Relaxed structures: F-43m NbFeSb(100) on I-4 Cu2ZnGeTe4(001)

4 cells of NbFeSb(100) on 2 of Cu2ZnGeTe4(001), with [01-1] along [110]; the film is strained by +1.4% and +1.4% in the plane and −0.6% along its normal. The learned potential PET-MAD placed the film on the substrate, for up to three pairs of terminations. DFT then relaxed up to 6 Å on each side of the interface, with the rest of the substrate held and the rest of the film rigid, and the same atoms of each slab alone.

The interface (16 Cu, 32 Fe, 8 Ge, 32 Nb, 32 Sb, 32 Te and 8 Zn atoms), relaxed in r2SCAN+rVV10:
160
Lattice="5.9938 5.9938 0 -5.9938 5.9938 0 0 0 60.48" pbc="T T F"
Ge 1.368 9.97 7.282
Te 1.425 7.291 7.392
Te 1.09 2.091 7.607
Te -1.075 3.926 7.618
Te -1.348 10.322 7.592
Cu 3.636 6.529 8.403
Cu 2.914 8.94 9.026
Zn 0.06 0.183 9.095
Cu 2.967 3.017 9.102
Zn -0.08 5.886 9.112
Te -1.522 7.536 10.561
Te 1.458 10.464 10.569
Te -1.576 1.617 10.691
Te 1.525 4.445 10.656
Cu 0 2.997 12.133
Ge -2.997 5.994 12.133
Ge 2.997 5.994 12.133
Cu 0 8.991 12.133
Te 1.432 1.493 13.64
Te -1.432 4.501 13.64
Te 1.432 7.486 13.64
Te -1.432 10.495 13.64
Cu 0 0 15.115
Zn -2.997 2.997 15.115
Zn 2.997 2.997 15.115
Cu 0 5.994 15.115
Te -4.501 4.562 16.59
Te 1.493 4.562 16.59
Te -1.493 7.426 16.59
Te 4.501 7.426 16.59
Ge 0 2.997 18.098
Cu -2.997 5.994 18.098
Cu 2.997 5.994 18.098
Ge 0 8.991 18.098
Te -1.565 4.489 19.605
Te 4.429 4.489 19.605
Te -4.429 7.498 19.605
Te 1.565 7.498 19.605
Zn 0 0 21.08
Cu -2.997 2.997 21.08
Cu 2.997 2.997 21.08
Zn 0 5.994 21.08
Te -1.504 1.565 22.555
Te 1.504 4.429 22.555
Te -1.504 7.559 22.555
Te 1.504 10.423 22.555
Cu 0 2.997 24.063
Ge -2.997 5.994 24.063
Ge 2.997 5.994 24.063
Cu 0 8.991 24.063
Te -1.452 4.48 25.529
Te 1.428 1.505 25.585
Te 1.409 7.479 25.608
Te -1.417 10.492 25.573
Cu -0.014 0.024 27.05
Zn -2.996 8.989 27.047
Cu 0.028 5.92 27.138
Zn 2.992 8.926 27.145
Te -1.337 7.644 28.602
Te 1.345 10.5 28.61
Te -1.359 1.443 28.676
Ge -1.244 4.385 28.708
Te 1.63 4.522 28.669
Cu -2.984 6.064 29.942
Fe 0.015 9.07 30.245
Fe -0.018 3.127 30.255
Nb -1.486 1.595 31.5
Sb 1.516 1.575 31.491
Nb -4.528 4.546 31.537
Nb 1.506 4.571 31.509
Sb 4.46 4.624 31.495
Sb 1.548 7.532 31.502
Nb -1.466 7.619 31.536
Sb -1.51 4.598 31.606
Fe 0.006 0.088 32.993
Fe -3.002 3.081 33.009
Fe 3.002 3.084 32.996
Fe 0.007 6.088 33.01
Sb -1.495 1.583 34.458
Nb 1.506 1.582 34.45
Sb -4.494 4.586 34.467
Nb -1.498 4.586 34.493
Sb 1.505 4.584 34.461
Nb 4.498 4.585 34.452
Sb -1.496 7.581 34.467
Nb 1.505 7.578 34.458
Fe 0.004 3.085 35.928
Fe -2.993 6.082 35.928
Fe 3.001 6.082 35.928
Fe 0.004 9.079 35.928
Nb -1.494 1.587 37.398
Sb 1.501 1.586 37.397
Nb -4.491 4.584 37.398
Sb -1.496 4.583 37.397
Nb 1.502 4.584 37.398
Sb 4.498 4.583 37.397
Nb -1.495 7.581 37.398
Sb 1.501 7.58 37.397
Fe 0.004 0.088 38.866
Fe -2.993 3.085 38.866
Fe 3.001 3.085 38.866
Fe 0.004 6.082 38.866
Sb -1.496 1.586 40.335
Nb 1.502 1.587 40.336
Sb -4.492 4.583 40.335
Nb -1.494 4.584 40.336
Sb 1.501 4.583 40.335
Nb 4.499 4.584 40.336
Sb -1.496 7.58 40.335
Nb 1.502 7.581 40.336
Fe 0.004 3.085 41.804
Fe -2.993 6.082 41.804
Fe 3.001 6.082 41.804
Fe 0.004 9.079 41.804
Nb -1.494 1.587 43.275
Sb 1.501 1.586 43.274
Nb -4.491 4.584 43.275
Sb -1.496 4.583 43.274
Nb 1.502 4.584 43.275
Sb 4.498 4.583 43.274
Nb -1.495 7.581 43.275
Sb 1.501 7.58 43.274
Fe 0.004 0.088 44.743
Fe -2.993 3.085 44.743
Fe 3.001 3.085 44.743
Fe 0.004 6.082 44.743
Sb -1.496 1.586 46.212
Nb 1.502 1.587 46.213
Sb -4.492 4.583 46.212
Nb -1.494 4.584 46.213
Sb 1.501 4.583 46.212
Nb 4.499 4.584 46.213
Sb -1.496 7.58 46.212
Nb 1.502 7.581 46.213
Fe 0.004 3.085 47.681
Fe -2.993 6.082 47.681
Fe 3.001 6.082 47.681
Fe 0.004 9.079 47.681
Sb 1.508 1.586 49.11
Sb -1.497 4.591 49.112
Sb 4.497 4.591 49.112
Sb 1.508 7.58 49.11
Nb -1.486 1.595 49.194
Nb -4.494 4.581 49.194
Nb 1.5 4.581 49.194
Nb -1.486 7.589 49.194
Fe 0.008 0.092 50.598
Fe -2.991 3.087 50.599
Fe 3.003 3.087 50.599
Fe 0.008 6.086 50.598
Nb -4.345 7.436 51.95
Nb 1.649 7.436 51.95
Nb -1.638 4.731 51.956
Nb 4.355 4.731 51.956
Sb -1.341 1.743 52.256
Sb 1.35 4.433 52.256
Sb -1.341 7.737 52.256
Sb 1.35 10.426 52.256
Fe -2.987 6.082 53.235
Fe 3.007 6.082 53.235

The strained slab of F-43m NbFeSb(100) alone (32 Fe, 32 Nb and 32 Sb atoms), relaxed in r2SCAN+rVV10:
96
Lattice="5.9938 5.9938 0 -5.9938 5.9938 0 0 0 36" pbc="T T F"
Fe -0.016 3.102 6.64
Fe -0.016 9.095 6.64
Sb -1.65 4.74 7.605
Sb 4.344 4.74 7.605
Sb -4.372 7.462 7.604
Sb 1.622 7.462 7.604
Nb -1.392 1.73 7.831
Nb 1.361 4.479 7.833
Nb -1.391 7.723 7.831
Nb 1.36 10.474 7.833
Fe -0.012 0.104 9.215
Fe -3.01 3.103 9.215
Fe 2.984 3.102 9.215
Fe -0.012 6.098 9.215
Nb 1.483 1.606 10.622
Nb -1.508 4.598 10.622
Nb 4.485 4.597 10.622
Nb 1.483 7.6 10.622
Sb -1.516 1.598 10.694
Sb -4.502 4.606 10.695
Sb 1.491 4.606 10.695
Sb -1.516 7.591 10.694
Fe -0.011 3.1 12.123
Fe -3.008 6.097 12.123
Fe 2.986 6.097 12.123
Fe -0.011 9.094 12.123
Nb -1.509 1.602 13.594
Sb 1.486 1.601 13.593
Nb -4.506 4.599 13.594
Sb -1.51 4.598 13.593
Nb 1.488 4.599 13.594
Sb 4.483 4.598 13.593
Nb -1.509 7.596 13.594
Sb 1.486 7.595 13.593
Fe -0.011 0.103 15.062
Fe -3.008 3.1 15.062
Fe 2.986 3.1 15.062
Fe -0.011 6.097 15.062
Sb -1.51 1.601 16.531
Nb 1.488 1.602 16.532
Sb -4.507 4.598 16.531
Nb -1.509 4.599 16.532
Sb 1.486 4.598 16.531
Nb 4.484 4.599 16.532
Sb -1.51 7.595 16.531
Nb 1.488 7.596 16.532
Fe -0.011 3.1 18
Fe -3.008 6.097 18
Fe 2.986 6.097 18
Fe -0.011 9.094 18
Nb -1.509 1.602 19.47
Sb 1.486 1.601 19.469
Nb -4.506 4.599 19.47
Sb -1.51 4.598 19.469
Nb 1.488 4.599 19.47
Sb 4.483 4.598 19.469
Nb -1.509 7.596 19.47
Sb 1.486 7.595 19.469
Fe -0.011 0.103 20.938
Fe -3.008 3.1 20.938
Fe 2.986 3.1 20.938
Fe -0.011 6.097 20.938
Sb -1.51 1.601 22.408
Nb 1.488 1.602 22.409
Sb -4.507 4.598 22.408
Nb -1.509 4.599 22.409
Sb 1.486 4.598 22.408
Nb 4.484 4.599 22.409
Sb -1.51 7.595 22.408
Nb 1.488 7.596 22.409
Fe -0.011 3.1 23.876
Fe -3.008 6.097 23.876
Fe 2.986 6.097 23.876
Fe -0.011 9.094 23.876
Sb 1.493 1.601 25.306
Sb -1.512 4.606 25.308
Sb 4.482 4.606 25.308
Sb 1.493 7.595 25.306
Nb -1.501 1.611 25.39
Nb -4.509 4.596 25.39
Nb 1.485 4.596 25.39
Nb -1.501 7.604 25.39
Fe -0.007 0.107 26.794
Fe -3.006 3.102 26.795
Fe 2.988 3.102 26.795
Fe -0.007 6.101 26.794
Nb -4.36 7.452 28.145
Nb 1.634 7.452 28.145
Nb -1.653 4.747 28.152
Nb 4.34 4.747 28.152
Sb -1.356 1.758 28.451
Sb 1.335 4.448 28.452
Sb -1.356 7.752 28.451
Sb 1.335 10.442 28.452
Fe -3.002 6.098 29.43
Fe 2.992 6.098 29.43
